Relaxed surfaces of SrPdTeO6 (P312)

Miller indices refer to the conventional cell with roughly a = 5.2 Å, c = 5.5 Å. A slab's termination, or an adsorbate's site, needn't be the most stable one. Unless it was free, the lattice is the bulk crystal's, which may come from another functional.

A (0001) slab (36 O, 6 Pd, 6 Sr and 6 Te atoms), relaxed in r2SCAN:
54
Lattice="5.1928 0 0 0 8.9942 0 0 0 31.6737" pbc="T T F"
Sr 5.174 0.027 8.159
O 3.159 0.05 9.253
O 1.027 1.687 9.319
O 3.572 2.747 9.29
O 0.678 4.514 9.327
O 3.605 6.197 9.263
O 0.934 7.279 9.29
Te 2.611 1.542 10.44
Pd 0.003 3.009 10.407
Te 5.171 5.951 10.366
Pd 2.589 7.48 10.385
O 1.9 0.068 11.464
O 4.225 1.587 11.482
O 1.694 2.843 11.509
O 4.495 4.522 11.494
O 1.574 6.156 11.479
O 4.267 7.303 11.454
Sr 2.584 4.535 13.124
Sr 0.011 8.956 13.124
O 3.264 0.041 14.742
O 0.983 1.641 14.742
O 3.506 2.817 14.744
O 0.672 4.539 14.757
O 3.613 6.149 14.757
O 0.944 7.293 14.754
Te 2.585 1.498 15.823
Pd 5.18 2.997 15.831
Pd 2.609 7.494 15.843
Te 0.012 5.995 15.851
O 1.925 0.042 16.917
O 4.176 1.652 16.917
O 1.653 2.796 16.92
O 4.525 4.538 16.932
O 1.613 6.138 16.932
O 4.283 7.314 16.93
Sr 0.012 0.038 18.55
Sr 2.586 4.459 18.549
O 3.295 0.025 20.18
O 1.023 1.659 20.195
O 3.522 2.806 20.22
O 0.697 4.565 20.209
O 3.564 6.084 20.192
O 0.902 7.34 20.165
Te 5.178 6.039 21.234
Te 2.618 1.454 21.308
Pd 0.007 2.983 21.289
Pd 2.594 7.506 21.267
O 1.918 0.017 22.346
O 4.184 1.7 22.411
O 1.662 2.782 22.384
O 4.63 4.547 22.421
O 1.569 6.185 22.355
O 4.217 7.244 22.383
Sr 2.615 4.525 23.515

A (0001) slab (18 O, 3 Pd, 3 Sr and 3 Te atoms), relaxed in r2SCAN with the first 9 atoms held:
27
Lattice="5.1928 0 0 -2.5964 4.4971 0 0 0 30.0486" pbc="T T F"
O 3.267 0.042 13.125
O 0.999 1.647 13.125
O 3.523 2.808 13.125
Te 2.596 1.499 14.212
Pd 0 2.998 14.212
O 1.926 0.042 15.299
O 4.193 1.647 15.299
O 1.67 2.808 15.299
Sr 0 0 16.924
O 3.27 0.002 7.725
O 0.963 1.664 7.725
O 3.556 2.831 7.725
Te 2.596 1.499 8.732
Pd 0 2.998 8.793
O 1.961 0.051 9.895
O 4.168 1.673 9.895
O 1.66 2.773 9.895
Sr 0 0 11.401
O 3.531 0.147 18.829
O 0.958 1.366 18.829
O 3.3 2.984 18.829
Te 2.596 1.499 19.783
Pd 0 2.998 19.819
O 2.325 0.058 21.066
O 3.98 1.985 21.066
O 1.484 2.455 21.066
Sr 0 0 21.274

A (10-11) slab (18 O, 3 Pd, 3 Sr and 3 Te atoms), relaxed in r2SCAN with the first 9 atoms held:
27
Lattice="5.1928 0 0 2.5964 7.0463 0 0 0 24.6061" pbc="T T F"
O 4.522 0.082 11.217
O 6.119 4.349 11.162
Pd 2.596 5.307 11.71
O 3.596 3.608 12.056
Sr 2.596 1.306 12.287
O 4.266 6.023 12.55
Te 5.193 4.351 12.864
O 5.863 2.584 13.292
O 6.79 5.282 13.444
O 0.895 0.306 7.725
O 1.971 2.982 7.924
Pd 2.507 1.259 8.388
O 6.134 6.478 8.614
Sr 5.204 4.151 8.799
O 4.242 1.883 9.205
Te 5.116 0.16 9.361
O 3.266 5.46 9.847
O 1.545 1.069 10.051
O 3.552 1.452 14.538
O 4.541 4.253 14.714
Pd 5.215 2.425 15.198
O 0.954 0.705 15.582
Sr 2.493 5.445 15.698
O 1.691 3.046 16.117
Te 2.678 1.356 16.201
O 5.686 6.73 16.818
O 4.152 2.322 16.943

A (11-22) slab (36 O, 6 Pd, 6 Sr and 6 Te atoms), relaxed in r2SCAN:
54
Lattice="7.5094 0 0 0 8.9942 0 0 0 27.2502" pbc="T T F"
O 3.757 8.958 7.806
O 1.883 7.081 8.67
O 1.774 1.813 8.77
Sr 0.091 0.039 9.048
Pd 3.582 1.487 9.127
Te 3.603 7.556 9.083
O 5.529 7.349 9.201
O 5.666 1.633 9.423
O 5.969 4.44 9.524
O 3.662 6.06 10.304
O 3.411 8.968 10.371
O 3.675 2.949 10.464
Sr 1.708 4.45 10.679
Pd 5.596 5.989 10.721
Te 5.599 2.997 10.755
O 7.471 2.829 11.247
O 0.016 6.252 11.196
O 0.127 8.981 11.475
O 5.34 4.494 11.977
O 5.457 7.346 12.23
O 5.403 1.76 12.257
Pd 7.331 1.509 12.73
Te 7.334 7.501 12.681
Sr 3.675 0.027 12.865
O 1.724 7.376 13.067
O 1.768 1.648 13.201
O 1.993 4.435 13.291
O 7.209 6.145 14.05
O 6.984 8.932 13.959
O 7.254 2.879 14.183
Sr 5.303 4.525 14.386
Pd 1.646 6.006 14.52
Te 1.643 3.003 14.569
O 3.52 2.848 15.02
O 3.575 6.257 14.994
O 3.637 8.991 15.273
O 1.341 4.484 15.775
O 1.507 7.326 16.003
O 1.451 1.755 16.054
Pd 3.381 1.492 16.529
Te 3.378 7.494 16.495
Sr 7.269 8.948 16.571
O 5.302 7.446 16.786
O 5.316 1.563 16.946
O 5.566 4.471 16.88
O 3.008 8.937 17.726
O 3.311 6.13 17.827
O 3.448 2.852 18.05
Pd 5.395 5.984 18.123
Te 5.374 3.059 18.167
Sr 1.377 4.536 18.202
O 7.203 6.31 18.481
O 7.094 2.584 18.58
O 5.22 4.461 19.444

A (11-21) slab (60 O, 10 Pd, 10 Sr and 10 Te atoms), relaxed in r2SCAN:
90
Lattice="8.9942 0 0 0 12.0279 0 0 0 27.1098" pbc="T T F"
Te 7.664 8.35 7.788
O 7.524 6.659 8.678
O 6.023 8.793 8.683
O 3.202 0.65 8.811
O 0.021 0.804 8.804
Pd 4.771 1.843 8.819
O 3.426 3.304 8.77
O 1.717 6.166 8.811
O 8.781 9.34 8.791
O 6.086 0.384 8.943
O 2.114 3.073 8.896
O 4.521 6.364 8.969
O 2.78 8.738 9.015
O 6.732 2.833 9.078
Sr 8.886 4.624 9.163
Sr 4.331 10.506 9.187
Te 2.94 7.096 9.843
Pd 1.696 1.375 9.896
Te 7.536 1.293 9.955
Pd 5.991 7.202 9.973
O 0.034 2.266 10.829
O 4.469 7.892 10.983
O 1.798 11.708 11.015
O 2.96 5.555 11.133
O 6.316 5.597 11.062
O 7.59 11.74 11.108
Sr 0.193 9.73 11.16
O 3.006 1.895 11.336
Sr 4.691 3.791 11.325
O 1.751 7.763 11.275
O 7.393 7.893 11.321
O 6.315 1.853 11.416
O 0.029 5.493 11.362
O 4.58 11.518 11.355
Te 3.099 0.245 12.353
Pd 6.127 0.186 12.425
Pd 1.596 6.165 12.397
Te 7.578 6.295 12.371
O 7.429 4.607 13.346
O 2.927 10.573 13.283
O 0.044 6.982 13.417
O 4.552 0.903 13.454
Sr 0.024 2.669 13.535
O 1.738 4.467 13.488
O 6.274 10.49 13.487
O 1.777 0.826 13.623
O 6.235 6.849 13.622
Sr 4.521 8.647 13.575
O 4.541 4.334 13.693
O 0.055 10.413 13.656
O 7.424 0.743 13.826
O 2.932 6.709 13.763
Te 3.081 5.021 14.739
Pd 6.093 5.151 14.712
Pd 1.63 11.13 14.685
Te 7.596 11.071 14.757
O 4.527 5.823 15.748
O 1.818 9.463 15.694
O 2.896 3.423 15.789
O 6.249 3.553 15.835
Sr 0.194 7.525 15.785
O 7.503 9.421 15.774
O 0.083 11.826 15.755
Sr 4.69 1.587 15.95
O 1.818 5.719 16.048
O 7.457 5.761 15.977
O 3.093 11.604 16.002
O 8.966 3.424 16.127
O 6.295 11.636 16.094
O 4.531 9.05 16.281
Pd 1.493 4.114 17.137
Pd 6.193 9.941 17.214
Te 3.039 10.023 17.155
Te 7.438 4.22 17.266
Sr 8.828 0.81 17.923
Sr 4.389 6.692 17.946
O 2.235 8.483 18.032
O 7.277 2.578 18.095
O 0.024 4.952 18.141
O 6.611 8.243 18.214
O 1.589 10.932 18.167
O 4.284 1.977 18.319
O 6.214 5.15 18.299
O 7.923 8.012 18.34
Pd 0.273 9.474 18.291
O 4.518 10.512 18.306
O 7.699 10.666 18.299
O 1.526 2.523 18.427
O 3.027 4.657 18.432
Te 3.167 2.966 19.322
